Relaxed structures: Pm-3m RuAl(111) on Pnma SrTa2O6(101)

6 cells of RuAl(111) on 1 of SrTa2O6(101), with [1-21] along [010]; the film is strained by +4.5% and −2.3% in the plane and −0.3% along its normal. The learned potential PET-MAD placed the film on the substrate, for up to three pairs of terminations. DFT then relaxed up to 6 Å on each side of the interface, with the rest of the substrate held and the rest of the film rigid, and the same atoms of each slab alone.

The interface (42 Al, 96 O, 42 Ru, 16 Sr and 32 Ta atoms), relaxed in r2SCAN+rVV10:
228
Lattice="7.6219 0 0 0 12.3511 0 0 0 46.08" pbc="T T F"
O 3.958 11.691 6.946
O 4.057 5.96 7.407
Sr 5.389 1.343 7.554
Sr 5.615 7.776 7.965
O 5.86 10.458 8.244
O 7.255 2.986 8.583
O 4.077 3.144 8.567
Ta 3.781 10.985 8.591
O 1.757 5.002 8.687
O 3.663 8.952 8.725
O 1.814 11.041 8.769
Ta 3.726 5.06 8.909
O 0.194 8.727 8.883
Ta 7.554 10.707 9.046
O 7.184 0.312 9.073
O 5.944 5.404 9.119
O 4.149 0.391 9.352
Ta 0.026 4.657 9.376
O 1.831 1.864 9.889
O 3.565 6.536 10.228
Ta 7.537 1.767 10.278
Ta 3.667 2.081 10.334
O 5.743 8.152 10.448
O 0.368 6.346 10.639
Ta 3.768 8.47 10.634
O 5.7 2.142 10.721
Ta 0.041 8.161 10.765
O 4.042 10.415 10.753
O 7.412 10.443 10.856
O 0.199 3.746 11.024
O 3.586 3.893 10.977
O 1.895 8.697 11.122
O 0.332 0.922 11.939
Sr 1.985 11.253 11.912
O 3.408 1.093 11.994
Sr 1.971 5.232 12.287
Sr 5.677 4.177 12.364
O 4.154 8.407 12.658
O 7.252 8.446 12.682
Sr 5.687 10.579 12.695
O 5.716 0.724 13.459
O 4.075 5.665 13.6
O 7.357 5.665 13.6
O 0.264 11.368 13.841
O 3.547 11.368 13.841
Ta 3.841 1.11 13.91
Ta 7.592 1.11 13.91
O 1.905 7.342 13.915
O 4.194 2.981 14.072
O 7.239 2.981 14.072
O 1.905 1.332 14.24
Ta 3.841 7.478 14.289
Ta 7.592 7.478 14.289
O 1.905 4.353 14.757
O 5.716 7.616 14.866
Ta 0.03 4.491 15.334
Ta 3.781 4.491 15.334
O 5.716 10.637 15.383
O 0.383 8.989 15.551
O 3.428 8.989 15.551
O 5.716 4.628 15.708
Ta 0.03 10.86 15.713
Ta 3.781 10.86 15.713
O 4.075 0.602 15.781
O 7.357 0.602 15.781
O 0.264 6.304 16.023
O 3.547 6.304 16.023
O 1.905 11.245 16.164
Sr 1.905 1.373 16.921
O 0.383 3.523 16.943
O 3.428 3.523 16.943
Sr 5.716 6.773 17.317
Sr 1.905 7.743 17.303
Sr 5.716 0.792 17.698
O 4.194 10.993 17.677
O 7.239 10.993 17.677
O 5.716 3.271 18.456
O 4.075 8.212 18.597
O 7.357 8.212 18.597
O 0.264 1.563 18.838
O 3.547 1.563 18.838
Ta 3.841 3.656 18.907
Ta 7.592 3.656 18.907
O 1.905 9.889 18.911
O 4.194 5.527 19.069
O 7.239 5.527 19.069
O 1.905 3.879 19.237
Ta 3.841 10.025 19.285
Ta 7.592 10.025 19.285
O 1.905 6.899 19.754
O 5.716 10.163 19.863
Ta 0.03 7.038 20.331
Ta 3.781 7.038 20.331
O 5.716 0.832 20.379
O 0.383 11.535 20.547
O 3.428 11.535 20.547
Ta 0.03 1.055 20.709
Ta 3.781 1.055 20.709
O 5.716 7.174 20.705
O 4.075 3.148 20.778
O 7.357 3.148 20.778
O 0.264 8.851 21.019
O 3.547 8.851 21.019
O 1.905 1.441 21.16
Sr 1.917 3.946 21.896
O 0.378 6.079 21.927
O 3.439 6.1 21.941
Sr 5.687 9.3 22.394
Sr 1.915 10.193 22.414
O 4.195 1.11 22.662
O 7.202 1.102 22.653
Sr 5.709 3.315 22.673
O 5.709 5.853 23.405
O 7.376 10.621 23.694
O 0.282 4.147 23.772
O 3.529 4.119 23.815
O 4.027 10.648 23.81
Ta 3.856 6.28 23.911
Ta 7.563 6.256 23.864
O 1.876 0.02 23.964
O 1.893 6.439 24.13
O 7.239 8.086 24.177
Ta 7.485 0.126 24.269
Ta 3.826 0.159 24.26
O 4.162 8.075 24.367
O 5.681 0.252 24.806
O 1.943 9.329 25.13
O 0.231 1.805 25.297
O 3.527 1.794 25.33
O 5.749 3.422 25.378
Ta 0.078 9.57 25.519
Ta 0.031 3.671 25.615
Ta 3.88 3.653 25.658
O 4.038 5.664 25.722
O 7.388 5.689 25.735
Ta 3.831 9.609 25.779
O 5.728 9.644 25.99
O 0.274 11.418 26.08
O 3.402 11.472 26.214
O 1.954 3.825 26.302
Sr 1.887 6.439 26.6
Sr 1.826 1.014 26.765
O 0.364 8.434 27.14
O 7.354 3.731 27.589
Ru 7.09 10.11 28.146
Ru 3.328 3.818 28.326
Ru 3.133 8.505 28.257
Ru 3.211 11.372 28.328
Ru 6.556 5.607 28.439
Ru 6.504 2.033 28.545
Al 4.062 1.513 29.034
Al 4.109 6.205 29.018
Al 0.397 7.931 28.987
Al 4.856 9.91 29.039
Al 0.808 3.851 29.058
Al 0.229 12.189 29.247
Ru 5.42 3.875 29.631
Ru 1.742 5.988 29.83
Ru 1.712 10.122 29.789
Ru 1.705 1.724 29.892
Ru 5.655 7.897 29.909
Ru 5.489 12.072 29.908
Al 2.975 3.86 30.842
Al 6.891 5.907 30.845
Al 3.004 8.014 30.815
Al 6.858 10.023 30.791
Al 6.833 1.76 30.909
Al 2.984 12.088 30.876
Ru 4.286 1.807 31.607
Ru 0.504 3.845 31.612
Ru 4.31 5.915 31.58
Ru 0.506 7.987 31.617
Ru 4.326 10.025 31.616
Ru 0.475 12.048 31.692
Al 5.561 3.86 32.439
Al 1.776 5.919 32.446
Al 1.764 1.781 32.478
Al 5.587 7.964 32.472
Al 1.805 10.009 32.467
Al 5.559 12.086 32.485
Ru 3.03 3.857 33.34
Ru 6.853 5.899 33.337
Ru 3.055 7.957 33.338
Ru 6.858 10.023 33.343
Ru 6.833 1.804 33.356
Ru 3.043 12.077 33.361
Al 4.324 1.79 34.194
Al 0.513 3.848 34.194
Al 4.324 5.907 34.194
Al 0.513 7.965 34.194
Al 4.324 10.024 34.194
Al 0.513 12.082 34.194
Ru 1.795 1.79 35.042
Ru 5.606 3.848 35.042
Ru 1.795 5.907 35.042
Ru 5.606 7.965 35.042
Ru 1.795 10.024 35.042
Ru 5.606 12.082 35.042
Al 6.879 1.79 35.908
Al 3.068 3.848 35.908
Al 6.879 5.907 35.908
Al 3.068 7.965 35.908
Al 6.879 10.024 35.908
Al 3.068 12.082 35.908
Ru 4.343 1.789 36.734
Ru 0.532 3.848 36.734
Ru 4.343 5.906 36.734
Ru 0.532 7.965 36.734
Ru 4.343 10.023 36.734
Ru 0.532 12.082 36.734
Al 1.822 1.79 37.592
Al 5.633 3.849 37.592
Al 1.822 5.907 37.592
Al 5.633 7.966 37.592
Al 1.822 10.024 37.592
Al 5.633 12.083 37.592
Ru 6.905 1.791 38.497
Ru 3.094 3.849 38.497
Ru 6.905 5.908 38.497
Ru 3.094 7.966 38.497
Ru 6.905 10.025 38.497
Ru 3.094 12.083 38.497
Al 4.422 1.791 39.188
Al 0.611 3.849 39.188
Al 4.422 5.908 39.188
Al 0.611 7.966 39.188
Al 4.422 10.025 39.188
Al 0.611 12.083 39.188

The slab of Pnma SrTa2O6(101) alone (96 O, 16 Sr and 32 Ta atoms), relaxed in r2SCAN+rVV10:
144
Lattice="7.6219 0 0 0 12.3511 0 0 0 34.56" pbc="T T F"
O 3.958 11.691 6.918
O 4.057 5.96 7.379
Sr 5.389 1.343 7.526
Sr 5.615 7.776 7.938
O 5.86 10.458 8.217
O 4.077 3.144 8.539
O 7.255 2.986 8.555
Ta 3.781 10.985 8.563
O 1.757 5.002 8.659
O 3.663 8.952 8.697
O 1.814 11.041 8.741
Ta 3.726 5.06 8.881
O 0.194 8.727 8.855
O 7.184 0.312 9.046
Ta 7.554 10.707 9.019
O 5.944 5.404 9.091
O 4.149 0.391 9.324
Ta 0.026 4.657 9.348
O 1.831 1.864 9.861
O 3.565 6.536 10.2
Ta 7.537 1.767 10.25
Ta 3.667 2.081 10.306
O 5.743 8.152 10.42
O 0.368 6.346 10.612
Ta 3.768 8.47 10.607
O 5.7 2.142 10.693
Ta 0.041 8.161 10.737
O 4.042 10.415 10.725
O 7.412 10.443 10.828
O 3.586 3.893 10.949
O 0.199 3.746 10.996
O 1.895 8.697 11.094
O 0.332 0.922 11.911
Sr 1.985 11.253 11.884
O 3.408 1.093 11.966
Sr 5.677 4.177 12.336
Sr 1.971 5.232 12.259
O 4.154 8.407 12.63
O 7.252 8.446 12.654
Sr 5.687 10.579 12.668
O 5.716 0.724 13.431
O 4.075 5.665 13.572
O 7.357 5.665 13.572
O 0.264 11.368 13.813
O 3.547 11.368 13.813
Ta 3.841 1.11 13.883
Ta 7.592 1.11 13.883
O 1.905 7.342 13.887
O 4.194 2.981 14.044
O 7.239 2.981 14.044
O 1.905 1.332 14.213
Ta 3.841 7.478 14.261
Ta 7.592 7.478 14.261
O 1.905 4.353 14.729
O 5.716 7.616 14.838
Ta 0.03 4.491 15.306
Ta 3.781 4.491 15.306
O 5.716 10.637 15.355
O 0.383 8.989 15.523
O 3.428 8.989 15.523
O 5.716 4.628 15.681
Ta 0.03 10.86 15.685
Ta 3.781 10.86 15.685
O 4.075 0.602 15.754
O 7.357 0.602 15.754
O 0.264 6.304 15.995
O 3.547 6.304 15.995
O 1.905 11.245 16.136
Sr 1.905 1.373 16.893
O 0.383 3.523 16.915
O 3.428 3.523 16.915
Sr 5.716 6.773 17.289
Sr 1.905 7.743 17.275
O 4.194 10.993 17.649
O 7.239 10.993 17.649
Sr 5.716 0.792 17.671
O 5.716 3.271 18.428
O 4.075 8.212 18.569
O 7.357 8.212 18.569
O 0.264 1.563 18.81
O 3.547 1.563 18.81
Ta 3.841 3.656 18.879
Ta 7.592 3.656 18.879
O 1.905 9.889 18.884
O 4.194 5.527 19.041
O 7.239 5.527 19.041
O 1.905 3.879 19.209
Ta 3.841 10.025 19.257
Ta 7.592 10.025 19.257
O 1.905 6.899 19.726
O 5.716 10.163 19.835
Ta 0.03 7.038 20.303
Ta 3.781 7.038 20.303
O 5.716 0.832 20.352
O 0.383 11.535 20.52
O 3.428 11.535 20.52
Ta 0.03 1.055 20.681
Ta 3.781 1.055 20.681
O 5.716 7.174 20.677
O 4.075 3.148 20.75
O 7.357 3.148 20.75
O 0.264 8.851 20.992
O 3.547 8.851 20.992
O 1.905 1.441 21.133
Sr 1.88 3.918 21.895
O 0.352 6.109 21.936
O 3.43 6.075 21.914
Sr 1.869 10.31 22.238
Sr 5.777 9.305 22.287
O 7.214 1.086 22.604
O 4.147 1.252 22.653
Sr 5.791 3.283 22.664
O 5.705 5.839 23.465
O 7.394 10.634 23.617
O 4.018 10.784 23.57
O 3.592 4.085 23.741
O 0.237 4.111 23.842
Ta 3.848 6.361 23.83
O 1.889 0.045 23.857
Ta 7.582 6.051 23.953
O 4.177 8.181 23.95
O 1.925 6.404 24.16
Ta 7.492 0.094 24.253
Ta 3.742 0.403 24.312
O 7.359 7.988 24.364
O 5.65 0.333 24.709
Ta 3.84 9.863 25.208
O 0.356 1.778 25.253
O 2.117 9.138 25.445
O 3.365 1.861 25.508
Ta 3.745 3.816 25.547
O 4.003 5.791 25.71
Ta 7.542 9.459 25.683
O 5.629 3.476 25.795
O 7.466 5.567 25.866
O 5.574 9.54 25.913
Ta 7.6 3.534 26.008
O 0.27 11.378 26.016
O 3.446 11.536 25.999
O 2.043 4.065 26.349
Sr 1.796 6.723 26.645
Sr 1.587 0.799 27.042
O 0.251 8.562 27.189
O 0.126 2.834 27.656
